Relaxed structures: P21/c Ba2TiO4(001) on Pm-3m SrTiO3(100)

2 cells of Ba2TiO4(001) on 6 of SrTiO3(100), with [010] along [010]; the film is strained by +2.0% and −4.0% in the plane and +1.3% along its normal. The learned potential PET-MAD placed the film on the substrate, for up to three pairs of terminations. DFT then relaxed up to 6 Å on each side of the interface, with the rest of the substrate held and the rest of the film rigid, and the same atoms of each slab alone.

The interface (32 Ba, 154 O, 30 Sr and 46 Ti atoms), relaxed in r2SCAN+rVV10:
262
Lattice="7.804 0 0 0 11.7059 0 0 0 53.76" pbc="T T F"
O 1.948 1.948 7.145
O 5.85 1.948 7.145
O 1.948 5.85 7.145
O 5.85 5.85 7.145
O 1.948 9.752 7.145
O 5.85 9.752 7.145
Sr 0.004 0.002 7.353
Sr 3.906 0.002 7.353
Sr 0.004 3.904 7.353
Sr 3.906 3.904 7.353
Sr 0.004 7.806 7.353
Sr 3.906 7.806 7.353
Ti 1.952 1.952 9.045
Ti 5.854 1.952 9.045
Ti 1.952 5.854 9.045
Ti 5.854 5.854 9.045
Ti 1.952 9.756 9.045
Ti 5.854 9.756 9.045
O 3.901 1.949 9.091
O 7.803 1.949 9.091
O 1.95 3.9 9.09
O 5.852 3.9 9.09
O 3.901 5.851 9.091
O 7.803 5.851 9.091
O 1.95 7.802 9.09
O 5.852 7.802 9.09
O 3.901 9.753 9.091
O 7.803 9.753 9.091
O 1.95 11.704 9.09
O 5.852 11.704 9.09
Sr 0.002 0.001 11.099
Sr 3.904 0.001 11.099
O 1.95 1.949 11.056
O 5.852 1.949 11.056
Sr 0.002 3.903 11.099
Sr 3.904 3.903 11.099
O 1.95 5.851 11.056
O 5.852 5.851 11.056
Sr 0.002 7.805 11.099
Sr 3.904 7.805 11.099
O 1.95 9.753 11.056
O 5.852 9.753 11.056
O 1.951 0 12.992
O 5.853 0 12.992
O 0 1.951 12.992
Ti 1.951 1.951 12.992
O 3.902 1.951 12.992
Ti 5.853 1.951 12.992
O 1.951 3.902 12.992
O 5.853 3.902 12.992
O 0 5.853 12.992
Ti 1.951 5.853 12.992
O 3.902 5.853 12.992
Ti 5.853 5.853 12.992
O 1.951 7.804 12.992
O 5.853 7.804 12.992
O 0 9.755 12.992
Ti 1.951 9.755 12.992
O 3.902 9.755 12.992
Ti 5.853 9.755 12.992
Sr 0 0 14.943
Sr 3.902 0 14.943
O 1.951 1.951 14.943
O 5.853 1.951 14.943
Sr 0 3.902 14.943
Sr 3.902 3.902 14.943
O 1.951 5.853 14.943
O 5.853 5.853 14.943
Sr 0 7.804 14.943
Sr 3.902 7.804 14.943
O 1.951 9.755 14.943
O 5.853 9.755 14.943
O 1.951 0 16.893
O 5.853 0 16.893
O 0 1.951 16.893
Ti 1.951 1.951 16.893
O 3.902 1.951 16.893
Ti 5.853 1.951 16.893
O 1.951 3.902 16.893
O 5.853 3.902 16.893
O 0 5.853 16.893
Ti 1.951 5.853 16.893
O 3.902 5.853 16.893
Ti 5.853 5.853 16.893
O 1.951 7.804 16.893
O 5.853 7.804 16.893
O 0 9.755 16.893
Ti 1.951 9.755 16.893
O 3.902 9.755 16.893
Ti 5.853 9.755 16.893
Sr 0 0 18.844
Sr 3.902 0 18.844
O 1.951 1.951 18.844
O 5.853 1.951 18.844
Sr 0 3.902 18.844
Sr 3.902 3.902 18.844
O 1.951 5.853 18.844
O 5.853 5.853 18.844
Sr 0 7.804 18.844
Sr 3.902 7.804 18.844
O 1.951 9.755 18.844
O 5.853 9.755 18.844
O 3.902 1.931 20.744
Ti 1.935 1.982 20.732
Ti 1.927 5.896 20.742
Ti 1.934 9.779 20.737
O 0.024 1.961 20.817
Ti 5.824 1.966 20.836
O 1.97 3.896 20.835
O 5.857 3.909 20.797
O 0.015 5.842 20.782
O 3.898 5.843 20.835
Ti 5.833 5.868 20.835
O 1.973 7.798 20.759
O 5.857 7.788 20.776
O 0.025 9.729 20.823
O 3.905 9.76 20.773
Ti 5.831 9.757 20.833
O 1.946 11.69 20.77
O 5.883 11.689 20.812
Sr 3.96 0.007 22.741
O 2.051 1.855 22.713
O 5.802 1.956 22.72
O 1.895 5.95 22.744
O 2.035 9.732 22.743
O 5.832 9.668 22.748
Sr 7.714 0.015 22.79
Sr 3.967 3.938 22.824
Sr 7.702 3.917 22.785
O 5.884 5.881 22.792
Sr 3.985 7.824 22.846
Sr 7.681 7.839 22.844
O 5.845 0.01 24.459
Ti 1.942 1.945 24.479
Ti 1.907 5.894 24.516
Ti 1.958 9.797 24.523
O 0.105 1.915 24.648
O 5.917 3.81 24.577
O 1.971 3.881 24.637
O 0.069 9.786 24.608
O 3.874 5.875 24.698
O 3.928 9.746 24.708
O 3.886 1.91 24.802
Ti 5.729 1.998 24.814
O 0.073 5.791 24.843
O 5.94 7.751 24.849
Ti 5.754 9.924 24.824
O 2.054 11.672 24.821
Ti 5.765 5.906 24.869
O 1.946 7.803 24.881
O 5.997 1.766 26.734
Ba 0.197 3.703 26.722
O 5.727 5.312 26.702
O 5.969 10.301 26.714
Ba 0.137 8.539 26.928
Ba 3.134 0.112 27.424
Ti 6.641 0.162 27.477
O 0.562 0.086 27.777
Ba 3.195 6.402 27.784
O 2.538 9.334 27.888
O 2.647 3.839 27.977
O 5.652 7.729 28.055
Ti 6.343 6.118 28.22
O 0.356 6.152 28.159
O 5.839 0.164 29.111
O 0.23 2.881 29.35
Ba 5.377 2.876 29.463
Ti 2.001 3.269 29.557
Ti 2.027 9.14 29.625
O 5.6 5.419 29.691
O 0.234 9.015 29.751
Ba 5.424 9.317 29.84
O 2.899 1.727 29.977
O 2.833 7.606 30.162
Ba 0.388 0.459 30.672
O 2.586 10.49 30.686
O 2.267 4.507 30.867
Ba 0.358 6.34 30.927
Ba 4.199 0.304 31.96
O 6.248 2.015 32.005
Ba 4.199 6.157 31.96
O 6.248 7.868 32.005
O 6.74 4.866 32.588
O 6.74 10.719 32.588
Ti 5.918 3.354 33.163
Ba 1.549 3.536 33.209
Ti 5.918 9.207 33.163
Ba 1.549 9.389 33.209
O 1.746 0.892 33.28
O 4.135 3.567 33.309
O 1.746 6.745 33.28
O 4.135 9.42 33.309
O 4.299 0.39 34.781
O 6.687 3.074 34.811
O 4.299 6.242 34.781
O 6.687 8.927 34.811
Ba 6.889 0.427 34.877
Ti 2.517 0.608 34.926
Ba 6.889 6.28 34.877
Ti 2.517 6.461 34.926
O 1.69 4.952 35.5
O 1.69 10.805 35.5
O 2.187 1.948 36.084
Ba 4.236 3.661 36.128
O 2.187 7.801 36.084
Ba 4.236 9.514 36.128
Ba 0.339 3.491 37.263
Ba 0.339 9.344 37.263
O 6.012 5.193 37.361
O 6.012 11.046 37.361
O 5.654 2.211 37.873
O 5.654 8.064 37.873
Ti 6.421 0.697 38.48
Ba 2.993 0.901 38.547
Ti 6.421 6.55 38.48
Ba 2.993 6.754 38.547
O 0.4 0.949 38.601
O 2.781 4.124 38.569
O 0.4 6.801 38.601
O 2.781 9.977 38.569
O 5.657 0.437 40.132
O 0.231 3.607 40.1
O 5.657 6.29 40.132
O 0.231 9.46 40.1
Ba 5.441 3.667 40.155
Ti 2.014 3.87 40.221
Ba 5.441 9.52 40.155
Ti 2.014 9.723 40.221
O 2.777 2.359 40.836
O 2.777 8.212 40.836
O 2.42 5.229 41.338
O 2.42 11.082 41.338
Ba 0.29 1.077 41.438
Ba 0.29 6.93 41.438
Ba 4.189 0.895 42.55
Ba 4.189 6.748 42.55
O 6.289 2.637 42.762
O 6.289 8.49 42.762
O 6.657 5.511 43.311
O 6.657 11.364 43.311
O 1.846 1.363 43.756
O 1.846 7.216 43.756
Ti 5.794 4.001 43.854
Ba 1.395 4.115 43.89
O 3.997 4.249 43.927
Ti 5.794 9.854 43.854
Ba 1.395 9.968 43.89
O 3.997 10.102 43.927
Ba 6.973 1.114 45.514
Ti 2.522 1.243 45.468
O 6.326 3.704 45.549
Ba 6.973 6.967 45.514
Ti 2.522 7.096 45.468
O 6.326 9.557 45.549
O 4.341 0.994 45.69
O 4.341 6.847 45.69
O 1.669 5.66 46.102
O 1.669 11.513 46.102
O 1.928 2.761 46.179
O 1.928 8.614 46.179
Ba 3.888 4.253 46.615
Ba 3.888 10.106 46.615

The strained slab of P21/c Ba2TiO4(001) alone (32 Ba, 64 O and 16 Ti atoms), relaxed in r2SCAN+rVV10:
112
Lattice="7.804 0 0 0 11.7059 0 0 0 33.6" pbc="T T F"
Ba 7.8 2.964 6.901
Ba 7.783 8.836 6.908
O 5.847 4.47 7.289
O 5.803 10.325 7.303
O 5.567 1.575 7.41
O 5.563 7.428 7.411
O 0.42 0.358 7.837
O 2.421 3.508 7.948
O 0.421 6.255 7.866
O 2.415 9.32 7.941
Ti 6.404 0.126 8.038
Ti 6.41 5.984 8.038
Ba 3.072 0.226 8.076
Ba 3.068 6.115 8.071
O 0.104 2.988 9.583
Ba 5.298 3.112 9.61
Ti 1.898 3.245 9.648
O 0.097 8.876 9.603
Ba 5.293 8.969 9.624
Ti 1.895 9.095 9.647
O 5.717 5.851 9.745
O 5.725 0.004 9.751
O 2.763 1.753 10.231
O 2.751 7.606 10.248
O 2.4 4.646 10.689
O 2.429 10.511 10.651
Ba 0.276 0.488 10.948
Ba 0.273 6.345 10.951
Ba 4.194 0.318 12.067
O 6.243 2.029 12.112
Ba 4.194 6.171 12.067
O 6.243 7.882 12.112
O 6.735 4.88 12.696
O 6.735 10.733 12.696
Ti 5.913 3.368 13.27
Ba 1.544 3.549 13.317
Ti 5.913 9.221 13.27
Ba 1.544 9.402 13.317
O 1.741 0.906 13.388
O 4.13 3.58 13.416
O 1.741 6.759 13.388
O 4.13 9.433 13.416
O 4.294 0.403 14.889
O 6.682 3.088 14.918
O 4.294 6.256 14.889
O 6.682 8.941 14.918
Ba 6.884 0.441 14.985
Ti 2.512 0.622 15.033
Ba 6.884 6.294 14.985
Ti 2.512 6.475 15.033
O 1.685 4.965 15.608
O 1.685 10.819 15.608
O 2.182 1.962 16.191
Ba 4.231 3.675 16.235
O 2.182 7.815 16.191
Ba 4.231 9.527 16.235
Ba 0.334 3.505 17.37
Ba 0.334 9.358 17.37
O 6.007 5.207 17.468
O 6.007 11.06 17.468
O 5.649 2.224 17.98
O 5.649 8.077 17.98
Ti 6.416 0.711 18.587
Ti 6.416 6.564 18.587
Ba 2.988 0.915 18.655
O 0.395 0.962 18.708
O 2.776 4.137 18.677
O 0.395 6.815 18.708
Ba 2.988 6.768 18.655
O 2.776 9.99 18.677
O 5.652 0.45 20.24
O 0.226 3.621 20.207
O 5.652 6.303 20.24
O 0.226 9.474 20.207
Ba 5.436 3.68 20.263
Ti 2.009 3.884 20.329
Ba 5.436 9.533 20.263
Ti 2.009 9.737 20.329
O 2.772 2.373 20.944
O 2.772 8.226 20.944
O 2.415 5.243 21.446
O 2.415 11.096 21.446
Ba 0.285 1.091 21.546
Ba 0.285 6.943 21.546
Ba 4.184 0.908 22.657
Ba 4.184 6.761 22.657
O 6.284 2.651 22.869
O 6.284 8.504 22.869
O 6.652 5.524 23.419
O 6.652 11.377 23.419
O 1.841 1.377 23.864
O 1.841 7.229 23.864
Ti 5.789 4.015 23.962
Ba 1.39 4.129 23.998
O 3.992 4.263 24.034
Ti 5.789 9.868 23.962
Ba 1.39 9.982 23.998
O 3.992 10.116 24.034
Ba 6.968 1.128 25.622
Ti 2.517 1.256 25.576
Ba 6.968 6.981 25.622
Ti 2.517 7.109 25.576
O 6.321 3.718 25.657
O 6.321 9.571 25.657
O 4.336 1.008 25.798
O 4.336 6.861 25.798
O 1.664 5.674 26.209
O 1.664 11.527 26.209
O 1.923 2.775 26.287
O 1.923 8.628 26.287
Ba 3.883 4.267 26.722
Ba 3.883 10.12 26.722

The interface (32 Ba, 154 O, 30 Sr and 46 Ti atoms), relaxed in r2SCAN+rVV10:
262
Lattice="7.804 0 0 0 11.7059 0 0 0 53.76" pbc="T T F"
O 1.989 0.035 7.096
O 5.891 0.035 7.096
O 0.046 1.98 7.102
O 3.948 1.98 7.102
O 1.989 3.937 7.096
O 5.891 3.937 7.096
O 0.046 5.881 7.102
O 3.948 5.881 7.102
O 1.989 7.839 7.096
O 5.891 7.839 7.096
O 0.046 9.783 7.102
O 3.948 9.783 7.102
Ti 1.89 1.905 7.19
Ti 5.792 1.905 7.19
Ti 1.89 5.806 7.19
Ti 5.792 5.806 7.19
Ti 1.89 9.708 7.19
Ti 5.792 9.708 7.19
Sr 3.867 3.886 8.93
Sr 7.769 3.886 8.93
Sr 3.867 7.787 8.93
Sr 7.769 7.787 8.93
Sr 3.867 11.69 8.93
Sr 7.769 11.69 8.93
O 1.97 1.957 9.03
O 5.872 1.957 9.03
O 1.97 5.859 9.03
O 5.872 5.859 9.03
O 1.97 9.761 9.03
O 5.872 9.761 9.03
O 1.979 0.001 10.982
O 5.881 0.001 10.982
Ti 1.908 1.948 10.998
Ti 5.81 1.948 10.998
O 0.022 1.952 10.981
O 3.924 1.952 10.981
O 1.979 3.902 10.982
O 5.881 3.902 10.982
Ti 1.908 5.85 10.998
Ti 5.81 5.85 10.998
O 0.022 5.854 10.981
O 3.924 5.854 10.981
O 1.979 7.804 10.982
O 5.881 7.804 10.982
O 0.022 9.756 10.981
Ti 1.908 9.752 10.998
O 3.924 9.756 10.981
Ti 5.81 9.752 10.998
Sr 0 0 12.92
Sr 3.902 0 12.92
O 1.951 1.951 12.92
O 5.853 1.951 12.92
Sr 0 3.902 12.92
Sr 3.902 3.902 12.92
O 1.951 5.853 12.92
O 5.853 5.853 12.92
Sr 0 7.804 12.92
Sr 3.902 7.804 12.92
O 1.951 9.755 12.92
O 5.853 9.755 12.92
O 1.951 0 14.871
O 5.853 0 14.871
O 0 1.951 14.871
Ti 1.951 1.951 14.871
O 3.902 1.951 14.871
Ti 5.853 1.951 14.871
O 1.951 3.902 14.871
O 5.853 3.902 14.871
O 0 5.853 14.871
Ti 1.951 5.853 14.871
O 3.902 5.853 14.871
Ti 5.853 5.853 14.871
O 1.951 7.804 14.871
O 5.853 7.804 14.871
O 0 9.755 14.871
Ti 1.951 9.755 14.871
O 3.902 9.755 14.871
Ti 5.853 9.755 14.871
Sr 0 0 16.822
Sr 3.902 0 16.822
O 1.951 1.951 16.822
O 5.853 1.951 16.822
Sr 0 3.902 16.822
Sr 3.902 3.902 16.822
O 1.951 5.853 16.822
O 5.853 5.853 16.822
Sr 0 7.804 16.822
Sr 3.902 7.804 16.822
O 1.951 9.755 16.822
O 5.853 9.755 16.822
O 1.951 0 18.773
O 5.853 0 18.773
O 0 1.951 18.773
Ti 1.951 1.951 18.773
O 3.902 1.951 18.773
Ti 5.853 1.951 18.773
O 1.951 3.902 18.773
O 5.853 3.902 18.773
O 0 5.853 18.773
Ti 1.951 5.853 18.773
O 3.902 5.853 18.773
Ti 5.853 5.853 18.773
O 1.951 7.804 18.773
O 5.853 7.804 18.773
O 0 9.755 18.773
Ti 1.951 9.755 18.773
O 3.902 9.755 18.773
Ti 5.853 9.755 18.773
Sr 3.907 0.009 20.683
Sr 7.792 0.003 20.66
O 2.004 1.937 20.703
O 5.803 1.966 20.711
Sr 0.003 3.907 20.676
Sr 3.893 3.906 20.689
O 1.985 5.875 20.714
O 5.81 5.852 20.724
Sr 3.907 7.791 20.69
Sr 7.792 7.796 20.671
O 2.007 9.745 20.738
O 5.814 9.74 20.708
O 0.001 1.942 22.546
O 5.846 -0.001 22.613
O 1.948 3.902 22.621
O 7.797 5.869 22.592
O 0.021 9.749 22.585
Ti 5.835 1.937 22.682
Ti 1.947 1.974 22.713
O 5.846 3.899 22.696
Ti 1.951 5.827 22.741
Ti 5.836 5.859 22.705
O 1.971 7.812 22.719
O 5.836 7.807 22.689
Ti 1.969 9.757 22.673
Ti 5.818 9.762 22.744
O 1.974 11.698 22.676
O 3.906 1.958 22.779
O 3.898 5.845 22.774
O 3.892 9.759 22.793
Sr 0.059 7.876 24.291
Sr 0.05 11.668 24.253
Sr 7.769 3.881 24.363
Sr 3.786 0.005 24.602
O 6.029 1.889 24.6
O 1.807 1.999 24.588
Sr 3.893 3.862 24.613
O 1.81 5.773 24.626
O 5.971 5.853 24.633
Sr 3.82 7.802 24.595
O 6 9.816 24.601
O 1.826 9.788 24.727
Ba 6.318 1.079 26.981
O 4.096 2.545 26.99
Ba 6.414 6.616 26.994
O 4.361 8.21 27.007
O 4.115 11.232 27.113
O 4.081 5.344 27.391
O 6.69 3.89 27.703
Ba 1.558 9.902 27.666
Ti 4.928 9.742 27.773
O 0.97 1.209 27.94
O 6.72 9.969 27.896
Ba 1.593 3.816 28.01
Ti 4.848 3.838 27.957
O 0.996 7.367 28.015
Ba 3.812 6.878 29.539
O 4.203 9.621 29.465
Ba 3.805 0.856 29.601
O 4.21 3.573 29.65
O 6.473 6.6 29.646
O 6.442 0.91 29.714
Ti 0.447 1.012 29.657
Ti 0.46 6.936 29.685
O 1.363 5.419 30.123
O 1.29 11.221 30.218
O 1.017 2.463 30.578
Ba 6.567 9.972 30.83
Ba 6.572 4.103 30.889
O 0.851 8.23 30.877
Ba 2.672 3.957 31.997
O 4.722 5.668 32.042
Ba 2.672 9.81 31.997
O 4.722 11.521 32.042
O 5.213 2.666 32.626
O 5.213 8.519 32.626
Ti 4.391 1.154 33.2
Ba 0.022 1.335 33.247
Ti 4.391 7.007 33.2
Ba 0.022 7.189 33.247
O 2.609 1.367 33.346
O 0.22 4.545 33.318
O 2.609 7.22 33.346
O 0.22 10.398 33.318
O 5.16 0.874 34.848
O 2.773 4.043 34.819
O 5.16 6.727 34.848
O 2.773 9.895 34.819
Ba 5.362 4.08 34.915
Ba 5.362 9.933 34.915
Ti 0.99 4.261 34.963
Ti 0.99 10.114 34.963
O 0.164 2.752 35.538
O 0.164 8.605 35.538
O 0.66 5.601 36.121
O 0.66 11.454 36.121
Ba 2.71 1.461 36.165
Ba 2.71 7.314 36.165
Ba 6.617 1.291 37.3
Ba 6.617 7.144 37.3
O 4.486 2.993 37.398
O 4.486 8.846 37.398
O 4.127 0.011 37.91
O 4.127 5.864 37.91
Ti 4.895 4.35 38.517
Ti 4.895 10.203 38.517
O 1.254 1.924 38.607
Ba 1.467 4.554 38.585
O 6.678 4.601 38.638
O 1.254 7.777 38.607
Ba 1.467 10.407 38.585
O 6.678 10.454 38.638
O 6.509 1.407 40.137
O 6.509 7.26 40.137
Ba 3.914 1.466 40.193
O 4.131 4.09 40.17
Ba 3.914 7.319 40.193
O 4.131 9.943 40.17
Ti 0.487 1.67 40.259
Ti 0.487 7.523 40.259
O 1.25 0.159 40.873
O 1.25 6.012 40.873
O 0.893 3.029 41.376
O 0.893 8.882 41.376
Ba 6.568 4.73 41.476
Ba 6.568 10.583 41.476
Ba 2.663 4.548 42.587
Ba 2.663 10.401 42.587
O 4.763 0.437 42.799
O 4.763 6.29 42.799
O 5.131 3.311 43.349
O 5.131 9.164 43.349
O 0.32 5.016 43.794
O 0.32 10.869 43.794
Ti 4.268 1.801 43.892
Ba 7.672 1.915 43.928
Ti 4.268 7.654 43.892
Ba 7.672 7.768 43.928
O 2.471 2.049 43.964
O 2.471 7.902 43.964
Ti 0.996 4.896 45.506
Ti 0.996 10.749 45.506
O 4.8 1.504 45.587
Ba 5.446 4.767 45.552
O 4.8 7.357 45.587
Ba 5.446 10.62 45.552
O 2.815 4.647 45.728
O 2.815 10.5 45.728
O 0.142 3.46 46.139
O 0.142 9.313 46.139
O 0.402 0.561 46.217
O 0.402 6.414 46.217
Ba 2.362 2.053 46.652
Ba 2.362 7.906 46.652
